Relaxed structures from a DFT study of Mg on C's site in SiC (P63mc)

They can include metastable forms and reference structures, such as a clean host or a free molecule. Learned potentials proposed many of the starting structures, and made any amorphous part.

A periodic cell (C47MgSi48, atomic moments summing to 1 μB), relaxed in r2SCAN:
96
Lattice="0 0 10.0772 9.2335 5.3309 0 0 10.6619 0" pbc="T T T"
Si 4.627 2.685 -0.001
Si 3.087 5.348 0
Si 4.608 8.017 -0.001
Si 6.148 10.679 -0.001
C 1.582 2.713 1.827
C 7.654 8.044 1.826
C 0.001 10.66 1.833
C 4.628 2.688 1.884
C 0 5.333 1.872
C 3.086 5.355 1.885
C 6.157 5.355 1.883
C 1.537 8.008 1.883
C 4.607 8.02 1.885
C 3.076 10.687 1.882
C 6.149 10.687 1.885
C 7.699 13.339 1.883
Si 0 1.847 2.268
Si 3.089 1.802 2.508
Si 1.547 4.467 2.504
Si 4.621 4.463 2.516
Si 7.694 4.459 2.496
Si 0 7.104 2.503
Si 3.075 7.127 2.522
Si 6.144 7.134 2.509
Si 1.538 9.789 2.494
Si 4.611 9.795 2.515
Si 7.686 9.797 2.504
Si 6.16 12.458 2.521
C 1.56 4.486 4.398
C 4.624 4.461 4.41
C 7.667 4.475 4.384
C 0.001 7.063 4.378
C 3.066 7.125 4.412
C 6.101 7.135 4.404
C 1.565 9.809 4.381
C 4.609 9.794 4.409
C 7.677 9.812 4.399
C 3.134 12.464 4.403
C 6.172 12.453 4.411
Mg 0.009 1.095 4.521
Si 4.655 2.691 5.037
Si 0.002 5.323 5.029
Si 3.096 5.361 5.035
Si 6.149 5.36 5.038
Si 4.581 8.024 5.036
Si 3.085 10.69 5.037
Si 6.141 10.691 5.033
Si 1.678 2.771 5.088
Si 1.519 7.963 5.064
Si 7.561 8.095 5.09
Si 7.717 13.295 5.063
Si 0 9.706 5.408
C 4.622 2.679 6.92
C 0.001 5.337 6.919
C 3.09 5.337 6.918
C 6.156 5.342 6.922
C 4.614 8.012 6.918
C 3.076 10.673 6.921
C 6.144 10.67 6.917
C 1.566 2.699 6.96
C 9.231 5.366 6.983
C 1.583 7.966 6.963
C 7.667 8.031 6.963
C 7.652 13.298 6.965
Si 1.552 0.91 7.555
Si 0.001 3.568 7.552
Si 3.107 3.578 7.562
Si 6.154 3.558 7.566
Si 1.557 6.207 7.568
Si 4.617 6.24 7.553
Si 7.683 6.241 7.556
Si 0.001 8.83 7.563
Si 3.085 8.889 7.566
Si 6.129 8.91 7.564
Si 7.681 11.541 7.566
Si 4.617 11.569 7.553
C 1.545 0.906 9.443
C 0.002 3.562 9.438
C 3.107 3.582 9.443
C 4.619 6.242 9.448
C 7.69 6.236 9.443
C 0.003 8.868 9.445
C 6.13 8.914 9.443
C 4.618 11.572 9.448
C 6.164 3.573 9.457
C 1.542 6.218 9.458
C 3.074 8.905 9.457
C 7.695 11.55 9.457
Si 1.563 2.694 10.032
Si 7.672 8.024 10.032
Si 0 10.657 10.031
Si 0.001 5.332 10.07
Si 6.155 5.35 10.072
Si 1.539 8 10.075
Si 3.08 10.682 10.071
Si 7.698 13.331 10.074

A periodic cell (C47MgSi48, charge +2), relaxed in r2SCAN:
96
Lattice="0 0 10.0772 9.2335 5.3309 0 0 10.6619 0" pbc="T T T"
Si 1.551 7.989 0.017
Si 4.609 8.007 0.002
Si 6.156 10.676 0.017
Si 7.699 13.315 0.003
C 1.719 2.77 1.747
C 0.026 0.032 1.902
C 0.013 5.334 1.887
C 6.172 5.34 1.902
C 3.111 5.36 1.875
C 1.552 8.006 1.904
C 4.614 8.023 1.889
C 7.734 8.005 1.898
C 3.087 10.672 1.887
C 6.171 10.669 1.904
C 4.658 13.341 1.875
C 7.716 13.312 1.89
Si 0.238 1.919 2.23
Si 4.623 4.447 2.514
Si 1.576 4.487 2.488
Si 0.02 7.105 2.524
Si 3.088 7.12 2.52
Si 6.121 7.137 2.465
Si 1.557 9.782 2.53
Si 4.624 9.793 2.523
Si 7.71 9.786 2.529
Si 3.134 12.449 2.488
Si 6.17 12.441 2.52
Si 7.701 15.059 2.466
Mg 8.185 6.499 3.866
C 1.518 4.438 4.378
C 4.606 4.436 4.407
C 7.693 4.447 4.424
C 3.085 7.095 4.412
C 6.161 7.103 4.423
C 1.57 9.751 4.429
C 4.617 9.772 4.419
C 7.691 9.809 4.429
C 3.061 12.424 4.377
C 6.145 12.449 4.412
C 9.231 12.439 4.419
Si 1.46 2.621 4.91
Si 4.595 2.662 5.034
Si 0.011 5.335 5.048
Si 3.065 5.315 5.034
Si 3.087 10.669 5.048
Si 6.103 5.299 5.089
Si 1.548 7.956 5.059
Si 4.59 8.006 5.06
Si 6.124 10.691 5.058
Si 7.689 13.299 5.061
Si 7.438 8.216 5.29
Si 0.064 10.332 5.292
C 1.492 2.638 6.852
C 3.069 5.33 6.907
C 6.148 5.326 6.947
C 1.533 7.986 6.941
C 4.606 7.996 6.94
C 3.073 10.661 6.928
C 6.144 10.662 6.94
C 9.23 10.658 6.928
C 4.612 13.32 6.907
C 7.689 13.318 6.942
C 7.653 8.013 7.061
C 9.227 15.946 7.063
Si 3.073 3.551 7.494
Si 0.007 3.56 7.566
Si 1.54 6.208 7.566
Si 4.603 6.217 7.568
Si 7.677 6.208 7.601
Si 3.066 8.884 7.57
Si 6.107 8.909 7.628
Si 7.688 11.539 7.57
Si 1.548 11.552 7.566
Si 4.608 11.555 7.565
Si 6.147 14.204 7.568
Si 9.23 14.161 7.63
C 0.02 3.559 9.45
C 3.117 3.576 9.377
C 1.554 0.903 9.451
C 1.548 6.219 9.457
C 4.628 6.232 9.457
C 7.699 6.222 9.477
C 0.01 8.864 9.497
C 3.076 8.891 9.459
C 6.144 8.903 9.495
C 7.699 11.546 9.459
C 4.621 11.558 9.457
C 6.172 14.219 9.457
Si 1.604 2.703 9.986
Si 4.629 2.674 10.058
Si 0.008 5.335 10.075
Si 3.092 5.337 10.057
Si 6.16 5.334 10.075
Si 7.701 8.007 10.064
Si 0.012 10.663 10.065
Si 3.086 10.667 10.075

A periodic cell (C47MgSi48, charge +2, atomic moments summing to 0.9 μB), relaxed in r2SCAN:
96
Lattice="0 0 10.0772 9.2335 5.3309 0 0 10.6619 0" pbc="T T T"
Si 0.006 5.34 0.005
Si 1.549 7.988 0.014
Si 4.605 8.005 0.001
Si 3.088 10.663 0.005
Si 6.153 10.675 0.013
Si 7.696 13.313 0.001
C 1.68 2.748 1.786
C 0.008 5.335 1.893
C 3.095 5.346 1.885
C 6.163 5.335 1.901
C 1.547 7.999 1.898
C 4.605 8.017 1.891
C 7.704 8.009 1.888
C 0.015 10.663 1.888
C 3.085 10.667 1.893
C 6.162 10.667 1.898
C 4.638 13.334 1.885
C 7.706 13.306 1.89
Si 0.158 1.868 2.051
Si 4.614 4.441 2.522
Si 1.557 4.473 2.508
Si 0.016 7.106 2.528
Si 3.079 7.109 2.525
Si 6.105 7.131 2.476
Si 1.565 9.766 2.531
Si 4.622 9.788 2.528
Si 7.701 9.8 2.531
Si 3.112 12.439 2.509
Si 6.157 12.439 2.525
Si 7.688 15.048 2.476
Mg 8.193 6.505 3.835
C 3.034 1.762 4.397
C 1.506 4.417 4.396
C 4.613 4.441 4.414
C 7.721 4.461 4.427
C 0.008 7.119 4.42
C 3.095 7.076 4.415
C 6.19 7.123 4.427
C 1.618 9.696 4.423
C 4.63 9.775 4.42
C 7.667 9.881 4.423
C 6.135 12.468 4.415
Si 1.444 2.615 5.016
Si 4.587 2.671 5.041
Si 3.069 5.304 5.041
Si 0.005 5.354 5.049
Si 3.099 10.656 5.049
Si 6.122 5.311 5.089
Si 1.571 7.942 5.056
Si 4.606 8.003 5.055
Si 6.124 10.716 5.056
Si 7.693 13.313 5.055
Si 7.567 8.255 5.236
Si 0.156 10.417 5.235
C 1.5 2.643 6.914
C 4.609 2.661 6.917
C 3.071 5.327 6.917
C 6.153 5.329 6.947
C 1.539 7.982 6.939
C 4.611 7.995 6.936
C 3.076 10.659 6.932
C 6.143 10.668 6.939
C 9.231 10.662 6.932
C 7.69 13.322 6.936
C 7.663 8.024 7.035
C 0.008 10.62 7.035
Si 3.079 3.555 7.522
Si 0.002 3.569 7.581
Si 1.541 6.209 7.569
Si 4.606 6.218 7.567
Si 7.687 6.215 7.579
Si 0 8.834 7.609
Si 3.071 8.882 7.568
Si 6.112 8.91 7.609
Si 1.552 11.544 7.58
Si 7.688 11.545 7.568
Si 4.609 11.556 7.569
Si 6.15 14.206 7.567
C 3.113 3.574 9.403
C 0.015 3.564 9.463
C 1.546 6.218 9.459
C 4.623 6.229 9.46
C 7.697 6.221 9.464
C 0.006 8.859 9.481
C 3.075 8.889 9.459
C 6.137 8.902 9.481
C 7.697 11.545 9.459
C 1.555 11.558 9.462
C 4.62 11.557 9.459
C 6.167 14.216 9.46
Si 1.597 2.7 9.998
Si 7.686 8.011 10.045
Si 0.008 10.647 10.045
Si 4.625 2.67 10.069
Si 3.086 5.336 10.069
Si 6.155 5.33 10.073

A periodic cell (C47MgSi48, charge +4), relaxed in r2SCAN:
96
Lattice="0 0 10.0772 9.2335 5.3309 0 0 10.6619 0" pbc="T T T"
Si 0.015 5.35 0.008
Si 3.095 5.349 0.003
Si 1.561 7.992 0.015
Si 3.101 10.664 0.007
Si 6.164 10.682 0.015
Si 4.641 13.331 0.002
C 1.655 2.732 1.827
C 0.01 0.021 1.907
Si 0.138 1.853 1.877
C 0.015 5.335 1.897
C 3.098 5.348 1.894
C 6.166 5.336 1.902
C 1.547 8.008 1.901
C 4.602 8.025 1.886
C 7.721 7.991 1.907
C 3.09 10.671 1.896
C 6.171 10.661 1.901
C 4.643 13.334 1.893
C 7.712 13.298 1.886
Si 4.616 4.441 2.527
Si 1.559 4.482 2.513
Si 0.022 7.106 2.528
Si 3.079 7.116 2.523
Si 6.08 7.127 2.459
Si 1.576 9.772 2.524
Si 4.627 9.792 2.528
Si 7.712 9.803 2.524
Si 3.124 12.435 2.512
Si 6.163 12.434 2.523
Si 7.675 15.028 2.46
Mg 8.148 6.485 3.72
C 3.065 1.771 4.404
C 1.528 4.432 4.404
C 4.623 4.446 4.419
C 7.729 4.472 4.419
C 0.016 7.115 4.422
C 3.101 7.101 4.415
C 6.197 7.123 4.421
C 1.592 9.752 4.424
C 4.632 9.782 4.422
C 7.702 9.829 4.424
C 6.161 12.46 4.415
Si 1.59 2.692 5.077
Si 4.618 2.678 5.054
Si 3.09 5.325 5.054
Si 6.122 5.31 5.097
Si 0.021 5.352 5.063
Si 1.567 7.953 5.064
Si 4.594 8.021 5.064
Si 3.108 10.668 5.062
Si 6.132 10.709 5.064
Si 7.707 13.296 5.064
Si 7.488 8.238 5.246
Si 0.107 10.369 5.243
C 1.532 2.661 6.937
C 0.011 5.34 6.939
C 3.086 5.338 6.927
C 6.16 5.332 6.949
C 1.551 7.994 6.941
C 4.624 8.002 6.939
C 3.09 10.666 6.938
C 6.16 10.671 6.941
C 4.627 13.328 6.927
C 7.704 13.329 6.938
C 7.693 8.015 7.013
C 0.016 10.65 7.013
Si 3.111 3.572 7.546
Si 0.021 3.583 7.578
Si 1.555 6.218 7.577
Si 4.617 6.226 7.575
Si 7.684 6.213 7.576
Si 0.013 8.836 7.605
Si 3.082 8.891 7.574
Si 6.12 8.919 7.608
Si 7.702 11.549 7.574
Si 1.574 11.553 7.577
Si 4.623 11.561 7.577
Si 6.163 14.21 7.574
C 3.127 3.582 9.429
C 1.559 0.902 9.463
C 0.022 3.565 9.464
C 1.554 6.224 9.465
C 4.631 6.233 9.464
C 7.702 6.222 9.458
C 0.014 8.868 9.481
C 3.083 8.895 9.461
C 6.15 8.903 9.483
C 7.707 11.548 9.461
C 4.629 11.559 9.465
C 6.176 14.218 9.463
Si 1.614 2.708 9.983
Si 7.687 8.012 10.012
Si 0.011 10.644 10.011
Si 6.156 5.329 10.071
Si 4.608 8.006 10.076
Si 7.7 13.313 10.076

A periodic cell (C47MgSi48, charge -1, atomic moments summing to 0.5 μB), relaxed in r2SCAN:
96
Lattice="0 0 10.0772 9.2335 5.3309 0 0 10.6619 0" pbc="T T T"
Si 1.524 7.98 0.006
Si 4.6 7.997 0.001
Si 6.134 10.657 0.003
Si 7.689 13.311 0.006
C 1.567 2.687 1.788
C 7.63 8.013 1.807
C 9.212 15.934 1.814
C 4.611 2.662 1.879
C 3.076 5.329 1.878
C 6.156 5.33 1.876
C 1.527 7.98 1.89
C 4.595 7.99 1.885
C 9.213 10.648 1.884
C 3.056 10.652 1.884
C 6.134 10.66 1.887
C 7.677 13.31 1.889
Si 9.196 7.096 2.28
Si 3.057 1.779 2.482
Si 1.532 4.429 2.484
Si 4.621 4.444 2.502
Si 3.064 7.1 2.523
Si 6.144 7.109 2.505
Si 1.506 9.763 2.515
Si 4.596 9.766 2.516
Si 7.668 9.753 2.515
Si 6.139 12.43 2.525
Si 9.217 12.425 2.518
Si 7.689 15.093 2.508
C 1.503 4.463 4.375
C 4.654 4.463 4.374
C 3.072 7.101 4.412
C 6.117 7.103 4.4
C 1.523 9.73 4.411
C 4.595 9.767 4.408
C 7.649 9.781 4.41
C 3.06 12.396 4.374
C 6.138 12.431 4.414
C 9.219 12.423 4.41
C 7.662 15.061 4.403
Mg 0.596 2.077 4.485
Si 6.162 5.334 5.026
Si 1.53 7.967 5.035
Si 4.592 7.996 5.031
Si 3.05 10.639 5.034
Si 9.202 10.647 5.032
Si 6.123 10.665 5.035
Si 7.677 13.299 5.032
Si 4.624 2.695 5.058
Si 3.114 5.33 5.055
Si 7.582 8.007 5.115
Si 9.176 15.867 5.131
Si 2.347 3.14 5.399
C 6.148 5.322 6.922
C 1.525 7.984 6.921
C 4.602 8.005 6.916
C 3.062 10.657 6.92
C 6.139 10.654 6.92
C 9.226 10.654 6.919
C 7.695 13.307 6.918
C 1.5 2.642 6.978
C 3.082 5.388 6.957
C 7.638 8.006 6.991
C 4.667 13.298 6.958
C 9.209 15.931 7.002
Si 3.13 3.582 7.542
Si 1.536 6.222 7.566
Si 4.62 6.24 7.567
Si 7.68 6.212 7.564
Si 3.06 8.874 7.553
Si 6.116 8.896 7.571
Si 9.206 8.881 7.554
Si 1.519 11.527 7.557
Si 4.616 11.54 7.565
Si 7.677 11.537 7.553
Si 6.175 14.202 7.568
Si 9.224 14.17 7.576
C 3.105 3.569 9.421
C 7.684 6.214 9.445
C 3.059 8.875 9.45
C 6.114 8.898 9.443
C 9.22 8.886 9.437
C 1.529 11.539 9.439
C 7.676 11.538 9.45
C 9.225 14.17 9.447
C 1.529 6.207 9.459
C 4.623 6.224 9.458
C 4.598 11.545 9.458
C 6.163 14.213 9.459
Si 1.55 2.673 10.02
Si 7.662 8.003 10.036
Si 9.221 15.961 10.041
Si 4.612 2.667 10.069
Si 3.08 5.325 10.069
Si 6.159 5.329 10.075
Si 3.056 10.654 10.073
Si 9.219 10.651 10.073

A periodic cell (C47MgSi48, charge +1, atomic moments summing to 0.5 μB), relaxed in r2SCAN:
96
Lattice="0 0 10.0772 9.2335 5.3309 0 0 10.6619 0" pbc="T T T"
Si 0.009 5.337 0.002
Si 6.165 5.336 -0.001
Si 1.552 7.99 0.018
Si 4.612 8.008 0.004
Si 3.088 10.667 0.002
Si 6.157 10.676 0.018
Si 7.703 13.317 0.004
C 1.727 2.774 1.735
C 0.034 0.033 1.907
C 0.015 5.339 1.888
C 6.176 5.342 1.904
C 3.112 5.359 1.875
C 1.557 8.003 1.903
C 4.616 8.023 1.892
C 7.739 8.01 1.905
C 3.092 10.671 1.888
C 6.171 10.674 1.903
C 4.658 13.343 1.875
C 7.717 13.313 1.892
Si 0.261 1.93 2.271
Si 4.626 4.448 2.519
Si 1.575 4.482 2.496
Si 0.024 7.108 2.529
Si 3.09 7.116 2.527
Si 6.125 7.144 2.478
Si 1.565 9.777 2.542
Si 4.628 9.795 2.529
Si 7.71 9.795 2.541
Si 6.168 12.445 2.527
Si 3.13 12.45 2.495
Si 7.71 15.059 2.478
Mg 8.161 6.488 3.849
C 3.031 1.757 4.379
C 1.499 4.412 4.379
C 4.607 4.437 4.411
C 7.715 4.454 4.434
C 0.003 7.116 4.421
C 3.09 7.076 4.417
C 6.177 7.119 4.433
C 1.603 9.703 4.434
C 4.625 9.772 4.421
C 7.666 9.863 4.433
C 6.133 12.465 4.417
Si 1.324 2.541 4.883
Si 4.574 2.662 5.031
Si 0.007 5.342 5.041
Si 3.054 5.295 5.031
Si 3.091 10.662 5.041
Si 6.115 5.306 5.086
Si 1.561 7.949 5.057
Si 4.608 7.999 5.056
Si 6.125 10.705 5.056
Si 7.692 13.318 5.056
Si 7.585 8.221 5.26
Si 0.141 10.459 5.261
C 1.479 2.631 6.859
C 4.606 2.659 6.907
C 3.067 5.325 6.907
C 6.152 5.328 6.947
C 1.535 7.981 6.942
C 4.608 7.995 6.94
C 3.073 10.66 6.929
C 6.141 10.665 6.942
C 9.23 10.659 6.929
C 7.689 13.32 6.94
C 7.647 8.026 7.064
C 0.002 10.604 7.065
Si 3.059 3.542 7.488
Si 0.003 3.558 7.572
Si 1.539 6.207 7.564
Si 4.603 6.215 7.563
Si 7.689 6.215 7.593
Si 3.068 8.882 7.566
Si 6.113 8.908 7.622
Si 1.544 11.55 7.572
Si 7.688 11.542 7.566
Si 4.606 11.556 7.564
Si 6.146 14.205 7.563
Si 9.232 14.166 7.623
C 3.117 3.576 9.374
C 1.558 0.901 9.457
C 0.021 3.564 9.457
C 1.55 6.22 9.457
C 4.629 6.232 9.457
C 7.704 6.225 9.478
C 0.011 8.865 9.497
C 3.079 8.89 9.459
C 6.145 8.904 9.496
C 7.7 11.548 9.459
C 4.623 11.559 9.457
C 6.173 14.22 9.457
Si 1.603 2.702 9.986
Si 4.627 2.676 10.058
Si 3.092 5.335 10.058
Si 7.705 8.009 10.075
Si 0.016 10.665 10.076

A periodic cell (C47MgSi48, charge +3, atomic moments summing to 0.4 μB), relaxed in r2SCAN:
96
Lattice="0 0 10.0772 9.2335 5.3309 0 0 10.6619 0" pbc="T T T"
Si 0.014 5.347 0.007
Si 3.093 5.343 0.001
Si 1.557 7.996 0.014
Si 3.1 10.665 0.007
Si 6.166 10.676 0.014
Si 4.635 13.333 0.001
Si 0.125 1.849 1.797
C 1.673 2.742 1.824
C 0.013 5.331 1.899
C 3.098 5.349 1.893
C 6.166 5.336 1.903
C 1.548 8.004 1.902
C 4.601 8.023 1.888
C 7.686 8.01 1.896
C 0.008 10.646 1.897
C 3.085 10.672 1.899
C 6.167 10.664 1.901
C 4.643 13.334 1.893
C 7.71 13.299 1.888
Si 4.617 4.442 2.524
Si 1.562 4.471 2.513
Si 0.02 7.104 2.526
Si 3.08 7.115 2.519
Si 6.091 7.132 2.463
Si 1.564 9.771 2.526
Si 4.624 9.792 2.525
Si 7.706 9.795 2.526
Si 3.114 12.443 2.513
Si 6.162 12.435 2.519
Si 7.684 15.035 2.463
Mg 8.215 6.519 3.699
C 3.06 1.768 4.407
C 1.524 4.43 4.407
C 4.624 4.446 4.418
C 7.728 4.479 4.422
C 0.015 7.119 4.421
C 3.102 7.099 4.413
C 6.206 7.117 4.422
C 1.592 9.752 4.427
C 4.634 9.78 4.421
C 7.703 9.828 4.428
C 6.159 12.461 4.413
Si 1.568 2.681 5.076
Si 4.612 2.676 5.053
Si 3.087 5.321 5.053
Si 6.128 5.314 5.092
Si 0.02 5.354 5.062
Si 1.569 7.955 5.064
Si 4.602 8.017 5.062
Si 3.108 10.666 5.061
Si 6.135 10.708 5.064
Si 7.706 13.304 5.062
Si 7.501 8.226 5.251
Si 0.104 10.38 5.251
C 1.528 2.659 6.939
C 0.01 5.34 6.936
C 3.084 5.337 6.926
C 6.161 5.333 6.946
C 1.55 7.994 6.94
C 4.626 8.001 6.937
C 3.092 10.664 6.936
C 6.16 10.671 6.94
C 4.626 13.328 6.926
C 7.704 13.331 6.937
C 7.69 8.016 7.021
C 0.015 10.646 7.021
Si 3.107 3.57 7.548
Si 0.019 3.584 7.586
Si 1.553 6.218 7.577
Si 4.618 6.225 7.574
Si 7.685 6.213 7.588
Si 0.013 8.837 7.614
Si 3.083 8.89 7.574
Si 6.122 8.918 7.613
Si 1.575 11.55 7.586
Si 4.624 11.561 7.577
Si 7.702 11.55 7.574
Si 6.162 14.212 7.574
C 3.121 3.578 9.423
C 0.023 3.576 9.46
C 1.555 6.226 9.466
C 4.629 6.233 9.464
C 7.694 6.218 9.459
C 0.014 8.872 9.479
C 3.085 8.893 9.461
C 6.152 8.902 9.478
C 1.57 11.557 9.46
C 4.631 11.559 9.466
C 7.706 11.551 9.461
C 6.174 14.218 9.464
Si 1.601 2.701 10.008
Si 7.7 8.007 10.041
Si 0.013 10.66 10.041
Si 6.158 5.331 10.073
Si 4.614 8.007 10.075
Si 7.703 13.318 10.076

A periodic cell (C47MgSi48, charge +4), relaxed in r2SCAN:
96
Lattice="0 0 10.0772 9.2335 5.3309 0 0 10.6619 0" pbc="T T T"
Si 1.532 2.694 0.005
Si 4.598 2.663 0.017
Si 3.067 5.348 0.016
Si 0.001 5.35 0.021
Si 1.549 8.015 0.016
Si 4.616 8.01 0.022
Si 3.081 10.66 0.01
Si 6.152 10.666 0.017
Mg 8.626 5.403 1.152
C 1.56 2.685 1.905
C 4.614 2.667 1.906
C 0.001 5.341 1.907
C 6.203 5.336 1.899
C 3.074 5.363 1.899
C 1.506 8.031 1.908
C 4.619 7.998 1.907
C 7.712 7.953 1.901
C 6.152 10.637 1.9
C 3.06 10.678 1.904
C 7.69 13.32 1.907
Si 4.572 4.434 2.546
Si 1.546 4.485 2.544
Si 3.082 7.128 2.547
Si 4.619 9.765 2.543
Si 7.703 9.791 2.547
Si 6.113 12.396 2.548
Si 3.083 1.786 2.551
Si 6.144 7.123 2.569
Si 1.6 9.764 2.607
Si 9.232 12.434 2.56
Si 0.055 1.978 2.683
Si 7.345 14.864 2.805
C 3.074 1.787 4.435
C 1.537 4.46 4.426
C 4.607 4.45 4.43
C 3.071 7.121 4.43
C 6.149 7.115 4.448
C 4.612 9.778 4.425
C 7.691 9.781 4.429
C 6.144 12.439 4.433
C 9.224 12.444 4.443
C 0 1.798 4.506
C 1.528 9.786 4.47
C 7.661 4.431 4.551
Si 0.003 0.011 5.076
Si 1.571 2.707 5.068
Si 4.61 2.672 5.066
Si 3.067 5.35 5.06
Si 6.096 5.361 5.098
Si 1.537 7.984 5.058
Si 4.601 8.012 5.064
Si 7.666 8.029 5.072
Si 3.1 10.678 5.052
Si 6.148 10.659 5.061
Si 9.232 10.664 5.064
Si 7.683 13.27 5.102
C 1.552 2.718 6.931
C 4.612 2.675 6.948
C 3.074 5.346 6.946
C 1.551 7.987 6.936
C 4.61 8.008 6.949
C 7.682 8.032 6.944
C 3.112 10.663 6.924
C 6.155 10.667 6.947
C 9.23 10.669 6.948
C 0 0.01 7.049
C 6.115 5.337 6.957
C 7.664 13.302 6.957
Si 1.689 0.989 7.496
Si 7.575 6.295 7.509
Si 9.225 14.076 7.517
Si 0.002 3.576 7.576
Si 3.094 3.588 7.585
Si 6.136 3.551 7.577
Si 1.538 6.211 7.583
Si 4.583 6.245 7.585
Si 3.082 8.892 7.577
Si 6.134 8.908 7.583
Si 7.688 11.526 7.591
Si 4.638 11.563 7.581
Si 0.06 10.677 8.996
C 1.577 0.926 9.409
C 7.693 6.229 9.429
C 9.223 14.227 9.45
C 0.003 3.571 9.467
C 3.074 3.571 9.478
C 6.139 3.553 9.466
C 1.534 6.242 9.477
C 4.61 6.236 9.478
C 3.074 8.897 9.47
C 6.157 8.89 9.476
C 4.614 11.553 9.476
C 7.693 11.56 9.482
Si 6.11 5.312 10.047
Si 7.705 8.036 10.071
Si 7.662 13.33 10.073

A periodic cell (C47MgSi48, charge +4), relaxed in r2SCAN:
96
Lattice="0 0 10.0772 9.2335 5.3309 0 0 10.6619 0" pbc="T T T"
Si 4.607 2.664 0.015
Si 3.076 5.33 0.011
Si 6.145 5.314 0
Si 4.624 7.99 0.013
Si 6.155 10.664 0.011
Si 9.228 10.672 0.015
Si 7.67 13.332 0.001
Mg 0.226 10.652 1.086
C 1.526 2.639 1.899
C 4.608 2.663 1.901
C 3.068 5.328 1.894
C 6.16 5.343 1.899
C 1.522 7.995 1.9
C 4.612 7.995 1.901
C 7.677 7.991 1.898
C 3.052 10.664 1.9
C 6.15 10.663 1.894
C 9.228 10.663 1.901
C 7.709 13.342 1.9
Si 4.597 4.429 2.541
Si 1.532 4.466 2.541
Si 3.103 7.08 2.542
Si 6.138 7.114 2.549
Si 4.648 9.759 2.541
Si 7.686 9.803 2.541
Si 6.133 12.436 2.542
Si 3.082 1.782 2.557
Si 9.226 12.424 2.553
Si 7.543 4.37 2.654
Si 9.205 7.324 2.682
Si 1.785 9.612 2.728
C 3.077 1.777 4.438
C 1.536 4.443 4.424
C 4.61 4.441 4.423
C 3.077 7.103 4.425
C 6.149 7.111 4.433
C 4.616 9.773 4.424
C 7.69 9.779 4.423
C 6.15 12.439 4.424
C 9.23 12.435 4.436
C 7.684 4.44 4.485
C 9.227 7.121 4.498
C 1.553 9.76 4.518
Si 1.566 2.691 5.065
Si 4.621 2.671 5.058
Si 3.075 5.327 5.055
Si 6.116 5.345 5.058
Si 9.228 5.332 5.062
Si 1.543 7.944 5.077
Si 4.609 7.999 5.058
Si 7.657 8.026 5.064
Si 3.12 10.68 5.075
Si 6.154 10.665 5.054
Si 9.23 10.654 5.058
Si 7.685 13.293 5.06
C 1.548 2.7 6.936
C 4.617 2.668 6.943
C 3.074 5.329 6.941
C 6.114 5.326 6.928
C 1.56 7.963 6.941
C 4.612 7.997 6.942
C 7.675 8.036 6.931
C 3.114 10.656 6.94
C 6.151 10.666 6.94
C 9.229 10.66 6.942
C 7.669 13.301 6.932
C 9.228 5.331 7.024
Si 1.676 0.969 7.499
Si 7.541 6.309 7.495
Si 9.232 14.052 7.501
Si 3.097 3.571 7.58
Si 6.143 3.55 7.572
Si 1.541 6.187 7.581
Si 4.587 6.227 7.579
Si 3.089 8.876 7.572
Si 6.131 8.908 7.579
Si 9.229 8.899 7.572
Si 7.686 11.525 7.579
Si 4.642 11.563 7.581
Si 9.202 5.334 8.919
C 1.531 0.884 9.431
C 7.683 6.228 9.423
C 0.001 8.89 9.435
C 3.071 3.551 9.473
C 6.15 3.554 9.463
C 1.536 6.222 9.473
C 4.619 6.217 9.471
C 3.083 8.879 9.462
C 6.157 8.886 9.471
C 9.229 8.892 9.462
C 4.612 11.551 9.474
C 7.694 11.56 9.472
Si 1.522 2.687 10.072
Si 1.562 7.992 10.069
Si 7.7 8.016 10.074
Si 3.094 10.638 10.066

A periodic cell (C47MgSi48, charge +3, atomic moments summing to 0.5 μB), relaxed in r2SCAN:
96
Lattice="0 0 10.0772 9.2335 5.3309 0 0 10.6619 0" pbc="T T T"
Si 1.539 2.674 0.017
Si 0 5.322 0.026
Si 3.068 5.322 0.025
Si 1.542 7.987 0.022
Si 4.612 7.974 0.027
Si 3.076 10.633 0.021
Si 6.146 10.634 0.025
Si 4.604 13.296 0.026
Si 7.664 13.291 0.02
Mg 8.593 5.613 1.212
C 1.597 2.708 1.91
C 0.003 5.304 1.911
C 3.084 5.349 1.905
C 6.184 5.3 1.906
C 7.733 7.92 1.906
C 1.496 8.011 1.91
C 4.619 7.969 1.909
C 6.133 10.594 1.905
C 3.054 10.656 1.91
C 7.659 13.217 1.913
C 4.623 13.302 1.91
Si 4.598 4.416 2.542
Si 1.562 4.473 2.544
Si 3.074 7.111 2.544
Si 4.604 9.733 2.543
Si 7.697 9.755 2.544
Si 3.094 12.432 2.55
Si 6.121 12.357 2.545
Si 6.15 7.083 2.566
Si 1.536 9.778 2.588
Si 9.221 12.398 2.551
Si 0.123 1.974 2.705
Si 7.5 14.853 2.731
C 1.538 4.434 4.431
C 4.608 4.422 4.431
C 3.071 7.094 4.429
C 6.153 7.083 4.448
C 4.607 9.747 4.429
C 7.688 9.751 4.431
C 3.074 12.423 4.438
C 6.141 12.405 4.434
C 9.222 12.414 4.441
C 0.008 1.778 4.528
C 1.52 9.763 4.467
C 7.665 15.056 4.545
Si 1.534 7.96 5.048
Si 3.091 10.649 5.048
Si 1.573 2.682 5.081
Si 3.073 5.321 5.059
Si 6.112 5.314 5.082
Si 4.603 7.98 5.062
Si 7.671 8 5.074
Si 6.143 10.632 5.059
Si 9.23 10.637 5.062
Si 4.614 13.306 5.062
Si 7.675 13.251 5.091
Si 9.228 15.971 5.077
C 1.556 2.688 6.945
C 3.076 5.316 6.947
C 1.551 7.957 6.93
C 4.609 7.978 6.95
C 7.681 8.002 6.948
C 3.103 10.636 6.928
C 6.151 10.634 6.947
C 9.229 10.639 6.949
C 4.613 13.307 6.949
C 6.119 5.305 6.954
C 7.664 13.267 6.953
C 0 10.639 7.067
Si 7.58 6.262 7.515
Si 1.673 11.616 7.511
Si 9.223 14.041 7.518
Si 0.002 3.547 7.579
Si 3.099 3.558 7.59
Si 1.54 6.182 7.582
Si 4.589 6.211 7.585
Si 3.079 8.863 7.578
Si 6.132 8.876 7.585
Si 4.634 11.533 7.582
Si 7.684 11.495 7.593
Si 6.14 14.183 7.58
Si 0.051 10.623 9.039
C 7.684 6.202 9.429
C 1.566 11.559 9.428
C 9.218 14.173 9.439
C 0.005 3.543 9.469
C 3.08 3.544 9.481
C 1.534 6.212 9.477
C 4.61 6.203 9.477
C 3.073 8.868 9.472
C 6.151 8.859 9.478
C 4.609 11.524 9.477
C 7.688 11.523 9.483
C 6.145 14.184 9.47
Si 6.109 5.278 10.068
Si 7.703 8.018 10.071
